Relaxed point defects in LiInO2 (R-3m)

Each is one defect in a periodic cell, named by the atoms that it adds and removes. Nearby atoms may have rearranged, and its site needn't be the most stable one. Unless it was free, the lattice is the bulk crystal's, which may come from another functional.

One interstitial H atom (HIn18Li18O36, charge +1), loosely relaxed in r2SCAN:
73
Lattice="-9.5275 0 0 -4.7637 8.251 0 -3.1758 3.6671 -9.9759" pbc="T T T"
Li -12.653 3.67 -9.951
O -7.963 4.537 -8.725
O -4.739 4.559 -8.651
O -12.714 7.332 -8.697
O -9.567 7.313 -8.726
O -6.347 7.319 -8.72
O -11.149 10.046 -8.714
O -14.291 10.054 -8.696
O -7.937 10.102 -8.652
O -11.195 4.521 -8.604
In -7.957 8.214 -7.557
In -12.728 5.535 -7.485
In -9.545 5.476 -7.543
In -6.381 5.483 -7.544
In -14.301 8.229 -7.489
In -11.123 8.23 -7.482
In -15.852 10.942 -7.477
In -12.712 10.978 -7.488
In -9.58 10.959 -7.543
O -9.541 3.656 -6.293
O -6.354 3.662 -6.315
O -11.121 6.385 -6.294
O -7.965 6.395 -6.34
O -4.797 6.394 -6.294
O -12.713 9.147 -6.288
O -6.379 9.127 -6.292
O -9.514 9.15 -6.315
O -3.228 3.624 -6.185
H -3.551 3.437 -5.268
Li -7.993 4.553 -5.024
Li -10.927 4.693 -4.969
Li -5.042 4.873 -4.993
Li -9.522 7.259 -5.029
Li -6.33 7.347 -4.992
Li -12.671 7.39 -4.958
Li -7.861 9.659 -5.013
Li -14.238 10.069 -4.958
Li -11.097 10.084 -5.006
O -4.695 2.776 -3.798
O -11.077 2.739 -3.706
O -7.916 2.754 -3.722
O -12.688 5.521 -3.711
O -9.511 5.5 -3.728
O -6.336 5.525 -3.713
O -7.904 8.232 -3.719
O -14.267 8.257 -3.687
O -11.098 8.258 -3.721
In -9.5 9.179 -2.551
In -7.909 0.926 -2.489
In -1.555 0.922 -2.474
In -9.505 3.665 -2.51
In -6.317 3.672 -2.55
In -3.144 3.674 -2.534
In -11.096 6.426 -2.513
In -7.923 6.417 -2.512
In -4.733 6.431 -2.471
O -9.489 1.849 -1.285
O -3.165 1.839 -1.327
O -6.3 1.857 -1.347
O -11.088 4.594 -1.312
O -7.912 4.584 -1.323
O -4.743 4.576 -1.328
O -12.662 7.346 -1.285
O -9.505 7.347 -1.325
O -6.342 7.331 -1.297
Li -4.766 2.733 -0.086
Li -6.416 5.461 -0.056
Li -8.004 8.208 -0.058
Li -11.104 2.784 -0.03
Li -7.963 2.845 -0.046
Li -12.633 5.477 -0.034
Li -9.522 5.47 -0.01
Li -11.036 8.151 -0.041

One interstitial H atom (HIn18Li18O36, charge -1), loosely relaxed in r2SCAN:
73
Lattice="-9.5275 0 0 -4.7637 8.251 0 -3.1758 3.6671 -9.9759" pbc="T T T"
Li -9.438 9.224 -9.951
Li -7.957 6.525 -9.908
Li -6.449 9.248 -9.922
Li -7.926 11.797 -9.922
Li -14.383 11.866 -9.884
Li -11.033 11.854 -9.911
O -12.704 7.329 -8.797
O -7.943 10.086 -8.802
O -11.1 4.535 -8.691
O -4.779 4.535 -8.694
O -7.948 4.58 -8.685
O -9.491 7.339 -8.695
O -6.4 7.344 -8.694
O -14.323 10.122 -8.694
O -11.095 10.115 -8.699
In -12.703 5.52 -7.589
In -14.27 8.239 -7.596
In -11.141 8.237 -7.586
In -9.531 5.503 -7.491
In -6.352 5.501 -7.506
In -12.704 10.998 -7.492
In -4.715 2.716 -7.359
In -7.942 8.312 -7.356
In -11.165 2.718 -7.345
H -7.951 10.064 -6.473
O -9.516 3.674 -6.279
O -6.354 3.674 -6.287
O -11.132 6.425 -6.331
O -7.936 6.417 -6.286
O -4.751 6.423 -6.338
O -12.705 9.149 -6.333
O -3.17 3.949 -6.228
O -9.79 9.027 -6.227
O -6.089 9.032 -6.232
Li -4.666 4.7 -5.057
Li -12.708 7.333 -5.078
Li -6.2 7.372 -5.058
Li -7.94 4.585 -5.043
Li -11.217 4.695 -5.045
Li -9.674 7.389 -5.028
Li -14.242 9.94 -5.047
Li -11.152 9.932 -5.03
Li -3.197 1.848 -4.763
O -11.151 2.736 -3.691
O -7.941 2.729 -3.719
O -4.74 2.724 -3.666
O -12.706 5.517 -3.684
O -9.549 5.516 -3.72
O -6.337 5.513 -3.723
O -14.281 8.246 -3.684
O -11.119 8.253 -3.657
O -7.957 8.292 -3.669
In -9.532 3.669 -2.558
In -7.939 6.423 -2.551
In -7.942 0.917 -2.481
In -1.583 0.916 -2.479
In -6.351 3.672 -2.549
In -3.178 3.68 -2.472
In -11.12 6.422 -2.483
In -4.765 6.422 -2.499
In -4.768 0.919 -2.414
O -7.943 4.588 -1.358
O -9.526 1.856 -1.317
O -6.373 1.866 -1.294
O -3.154 1.851 -1.268
O -11.098 4.584 -1.317
O -4.777 4.592 -1.316
O -12.707 7.336 -1.29
O -9.515 7.307 -1.296
O -6.356 7.328 -1.318
Li -1.604 2.737 -0.059
Li -7.901 2.756 -0.071
Li -9.502 5.544 -0.074

One interstitial H atom (HIn18Li18O36, atomic moments summing to 0.8 μB), loosely relaxed in r2SCAN:
73
Lattice="-9.5275 0 0 -4.7637 8.251 0 -3.1758 3.6671 -9.9759" pbc="T T T"
Li -12.702 9.141 -9.966
Li -12.656 3.673 -9.94
O -7.957 4.542 -8.744
O -4.746 4.564 -8.682
O -12.71 7.338 -8.714
O -9.56 7.317 -8.744
O -6.341 7.324 -8.741
O -11.146 10.05 -8.726
O -14.284 10.055 -8.714
O -7.937 10.094 -8.682
O -11.177 4.533 -8.645
In -7.952 8.215 -7.558
In -12.723 5.533 -7.492
In -9.541 5.477 -7.543
In -6.378 5.487 -7.549
In -14.298 8.233 -7.487
In -11.12 8.232 -7.48
In -15.851 10.948 -7.488
In -12.711 10.983 -7.485
In -9.572 10.964 -7.54
O -9.541 3.658 -6.274
O -6.353 3.669 -6.291
O -11.117 6.387 -6.274
O -7.96 6.396 -6.32
O -4.8 6.399 -6.277
O -12.71 9.149 -6.269
O -9.51 9.148 -6.292
O -6.376 9.123 -6.276
O -3.23 3.623 -6.149
H -3.568 3.425 -5.237
Li -7.984 4.565 -5.04
Li -10.928 4.688 -4.997
Li -5.064 4.865 -5.021
Li -9.524 7.264 -5.043
Li -6.332 7.338 -5.012
Li -12.676 7.374 -4.977
Li -7.868 9.651 -5.035
Li -14.249 10.073 -4.976
Li -11.104 10.082 -5.021
O -4.706 2.77 -3.776
O -11.077 2.738 -3.697
O -7.916 2.752 -3.715
O -12.688 5.521 -3.702
O -9.51 5.501 -3.721
O -6.336 5.523 -3.71
O -7.905 8.233 -3.713
O -14.267 8.254 -3.683
O -11.098 8.256 -3.714
In -7.909 0.925 -2.493
In -1.556 0.92 -2.477
In -9.502 3.665 -2.51
In -6.318 3.67 -2.546
In -3.146 3.674 -2.532
In -11.097 6.425 -2.513
In -7.923 6.415 -2.511
In -4.734 6.427 -2.475
In -9.502 9.179 -2.547
O -9.491 1.846 -1.295
O -3.164 1.838 -1.333
O -6.304 1.853 -1.347
O -11.087 4.592 -1.319
O -7.91 4.583 -1.328
O -4.744 4.575 -1.332
O -12.665 7.345 -1.294
O -9.505 7.348 -1.331
O -6.342 7.329 -1.307
Li -4.771 2.733 -0.069
Li -11.104 2.78 -0.014
Li -7.958 2.834 -0.025
Li -12.641 5.475 -0.017
Li -6.408 5.462 -0.033
Li -11.044 8.166 -0.025
Li -7.995 8.214 -0.035
